Relaxed structures from a DFT study of the Al adatom on Al-terminated C15 Al2Lu(111)

They can include metastable forms and reference structures, such as a clean host or a free molecule. Learned potentials proposed many of the starting structures, and made any amorphous part.

The clean face (11 Al and 4 Lu atoms), relaxed in r2SCAN with the first 6 atoms held:
15
Lattice="5.4473 0 0 2.7237 4.7175 0 0 0 24" pbc="T T F"
Al 1.362 0.786 6.5
Al 4.085 0.786 6.5
Al 2.724 3.145 6.5
Lu 5.447 3.145 8.168
Al 0 0 8.724
Lu 2.724 1.573 9.28
Al 5.447 1.572 10.956
Al 4.085 3.932 10.956
Al 6.81 3.932 10.956
Lu 2.724 1.573 12.554
Al 5.447 3.145 13.18
Lu 0 0 13.894
Al 2.724 0.02 15.346
Al 1.379 2.349 15.346
Al 4.068 2.349 15.346

A slab (44 Al and 16 Lu atoms), relaxed in r2SCAN with the first 24 atoms held:
60
Lattice="5.4473 -9.435 0 5.4473 9.435 0 0 0 24" pbc="T T F"
Al 4.085 -3.931 6.5
Al 6.809 -3.931 6.5
Al 5.447 -1.572 6.5
Al 1.362 0.786 6.5
Al 4.085 0.786 6.5
Al 6.809 0.786 6.5
Al 9.533 0.786 6.5
Al 2.724 3.145 6.5
Al 8.171 3.145 6.5
Al 4.085 5.504 6.5
Al 6.809 5.504 6.5
Al 5.447 7.863 6.5
Lu 5.447 -6.29 8.168
Lu 2.724 -1.572 8.168
Lu 8.171 -1.572 8.168
Lu 5.447 3.145 8.168
Al 2.724 -4.718 8.724
Al 0 0 8.724
Al 5.447 0 8.724
Al 2.724 4.718 8.724
Lu 5.447 -3.145 9.28
Lu 2.724 1.573 9.28
Lu 8.171 1.573 9.28
Lu 5.447 6.29 9.28
Al 5.447 -7.863 10.957
Al 4.085 -5.503 10.957
Al 6.81 -5.503 10.957
Al 2.724 -3.146 10.957
Al 8.171 -3.146 10.957
Al 1.361 -0.786 10.957
Al 4.086 -0.786 10.957
Al 6.809 -0.786 10.957
Al 9.533 -0.786 10.957
Al 5.447 1.572 10.957
Al 4.085 3.932 10.957
Al 6.81 3.932 10.957
Lu 5.447 -3.145 12.558
Lu 2.724 1.573 12.558
Lu 8.171 1.573 12.558
Lu 5.447 6.29 12.558
Al 5.447 -6.29 13.185
Al 2.724 -1.572 13.185
Al 8.171 -1.572 13.185
Al 5.447 3.145 13.185
Lu 2.724 -4.718 13.889
Lu 0 0 13.889
Lu 5.447 0 13.889
Lu 2.724 4.718 13.889
Al 5.447 -4.697 15.352
Al 4.103 -2.369 15.352
Al 6.792 -2.369 15.352
Al 2.724 0.02 15.352
Al 8.171 0.02 15.352
Al 1.379 2.349 15.352
Al 4.068 2.349 15.352
Al 6.827 2.349 15.352
Al 9.515 2.349 15.352
Al 5.447 4.738 15.352
Al 4.103 7.066 15.352
Al 6.792 7.066 15.352

A slab (45 Al and 16 Lu atoms), relaxed in r2SCAN with the first 24 atoms held:
61
Lattice="5.4473 -9.435 0 5.4473 9.435 0 0 0 24" pbc="T T F"
Al 4.085 -3.931 6.5
Al 6.809 -3.931 6.5
Al 5.447 -1.572 6.5
Al 1.362 0.786 6.5
Al 4.085 0.786 6.5
Al 6.809 0.786 6.5
Al 9.533 0.786 6.5
Al 2.724 3.145 6.5
Al 8.171 3.145 6.5
Al 4.085 5.504 6.5
Al 6.809 5.504 6.5
Al 5.447 7.863 6.5
Lu 5.447 -6.29 8.168
Lu 2.724 -1.572 8.168
Lu 8.171 -1.572 8.168
Lu 5.447 3.145 8.168
Al 2.724 -4.718 8.724
Al 0 0 8.724
Al 5.447 0 8.724
Al 2.724 4.718 8.724
Lu 5.447 -3.145 9.28
Lu 2.724 1.573 9.28
Lu 8.171 1.573 9.28
Lu 5.447 6.29 9.28
Al 4.081 -0.789 10.94
Al 6.814 -0.789 10.94
Al 5.447 1.578 10.94
Al 5.447 -7.863 10.959
Al 4.085 -5.503 10.959
Al 6.809 -5.504 10.959
Al 2.724 -3.15 10.956
Al 8.171 -3.15 10.956
Al 1.357 -0.783 10.956
Al 9.537 -0.783 10.956
Al 4.081 3.934 10.956
Al 6.814 3.934 10.956
Lu 5.447 -3.158 12.572
Lu 2.712 1.579 12.571
Lu 8.183 1.579 12.572
Lu 5.447 6.29 12.572
Al 5.447 -6.29 13.189
Al 2.725 -1.572 13.18
Al 8.17 -1.572 13.18
Al 5.448 3.144 13.18
Lu 5.447 0 13.631
Lu 2.723 -4.717 13.911
Lu 0 -0.001 13.911
Lu 2.725 4.718 13.911
Al 5.448 -4.69 15.369
Al 4.115 -2.349 15.36
Al 6.78 -2.349 15.36
Al 2.747 0.02 15.359
Al 8.149 0.02 15.36
Al 1.386 2.345 15.369
Al 4.08 2.329 15.359
Al 6.815 2.329 15.359
Al 9.509 2.345 15.369
Al 5.447 4.738 15.357
Al 4.103 7.066 15.357
Al 6.792 7.066 15.357
Al 5.448 0 16.592

A slab (45 Al and 16 Lu atoms), relaxed in r2SCAN with the first 24 atoms held:
61
Lattice="5.4473 -9.435 0 5.4473 9.435 0 0 0 24" pbc="T T F"
Al 4.085 -3.931 6.5
Al 6.809 -3.931 6.5
Al 5.447 -1.572 6.5
Al 1.362 0.786 6.5
Al 4.085 0.786 6.5
Al 6.809 0.786 6.5
Al 9.533 0.786 6.5
Al 2.724 3.145 6.5
Al 8.171 3.145 6.5
Al 4.085 5.504 6.5
Al 6.809 5.504 6.5
Al 5.447 7.863 6.5
Lu 5.447 -6.29 8.168
Lu 2.724 -1.572 8.168
Lu 8.171 -1.572 8.168
Lu 5.447 3.145 8.168
Al 2.724 -4.718 8.724
Al 0 0 8.724
Al 5.447 0 8.724
Al 2.724 4.718 8.724
Lu 5.447 -3.145 9.28
Lu 2.724 1.573 9.28
Lu 8.171 1.573 9.28
Lu 5.447 6.29 9.28
Al 5.447 -7.865 10.954
Al 4.085 -5.503 10.954
Al 6.809 -5.503 10.954
Al 2.724 -3.146 10.954
Al 8.17 -3.146 10.954
Al 1.36 -0.785 10.954
Al 4.086 -0.787 10.954
Al 6.808 -0.787 10.954
Al 9.534 -0.785 10.954
Al 5.447 1.572 10.959
Al 4.085 3.931 10.959
Al 6.809 3.931 10.959
Lu 5.447 -3.145 12.56
Lu 2.728 1.575 12.565
Lu 8.167 1.575 12.566
Lu 5.447 6.286 12.565
Al 5.447 -6.284 13.172
Al 2.729 -1.575 13.172
Al 8.165 -1.576 13.172
Al 5.447 3.145 13.199
Lu 0 0 13.884
Lu 5.447 0.001 13.885
Lu 2.725 4.717 13.886
Lu 8.17 4.717 13.885
Al 5.447 -4.697 15.342
Al 4.103 -2.369 15.343
Al 6.792 -2.369 15.343
Al 2.711 0.008 15.336
Al 8.183 0.008 15.336
Al 1.362 2.345 15.336
Al 4.037 2.331 15.348
Al 6.857 2.331 15.348
Al 9.532 2.344 15.336
Al 5.447 4.774 15.347
Al 4.099 7.083 15.335
Al 6.796 7.083 15.335
Al 5.446 3.148 17.578

A slab (45 Al and 16 Lu atoms), relaxed in r2SCAN with the first 24 atoms held:
61
Lattice="5.4473 -9.435 0 5.4473 9.435 0 0 0 24" pbc="T T F"
Al 4.085 -3.931 6.5
Al 6.809 -3.931 6.5
Al 5.447 -1.572 6.5
Al 1.362 0.786 6.5
Al 4.085 0.786 6.5
Al 6.809 0.786 6.5
Al 9.533 0.786 6.5
Al 2.724 3.145 6.5
Al 8.171 3.145 6.5
Al 4.085 5.504 6.5
Al 6.809 5.504 6.5
Al 5.447 7.863 6.5
Lu 5.447 -6.29 8.168
Lu 2.724 -1.572 8.168
Lu 8.171 -1.572 8.168
Lu 5.447 3.145 8.168
Al 2.724 -4.718 8.724
Al 0 0 8.724
Al 5.447 0 8.724
Al 2.724 4.718 8.724
Lu 5.447 -3.145 9.28
Lu 2.724 1.573 9.28
Lu 8.171 1.573 9.28
Lu 5.447 6.29 9.28
Al 4.084 -5.503 10.949
Al 2.724 -3.147 10.949
Al 6.811 3.932 10.949
Al 5.45 -7.863 10.953
Al 6.811 -5.506 10.953
Al 8.171 -3.147 10.956
Al 1.362 -0.783 10.953
Al 4.085 -0.783 10.953
Al 6.807 -0.785 10.955
Al 9.535 -0.785 10.956
Al 5.445 1.572 10.953
Al 4.083 3.93 10.954
Lu 5.455 -3.14 12.549
Lu 8.171 1.564 12.549
Lu 5.44 6.294 12.549
Lu 2.724 1.573 12.587
Al 5.444 -6.288 13.176
Al 2.723 -1.576 13.176
Al 8.171 -1.572 13.184
Al 5.45 3.147 13.177
Lu 2.724 -4.717 13.875
Lu 8.171 -4.708 13.883
Lu 5.456 -0.004 13.882
Lu 10.887 -0.005 13.883
Al 6.8 -7.071 15.326
Al 5.428 -4.684 15.333
Al 4.104 -2.392 15.333
Al 6.791 -2.369 15.349
Al 2.725 -0.01 15.327
Al 8.171 0.021 15.349
Al 4.095 2.364 15.33
Al 6.847 2.359 15.333
Al 9.495 2.36 15.333
Al 5.467 4.75 15.333
Al 6.791 7.044 15.333
Al 4.104 7.066 15.349
Al 2.716 1.572 17.562
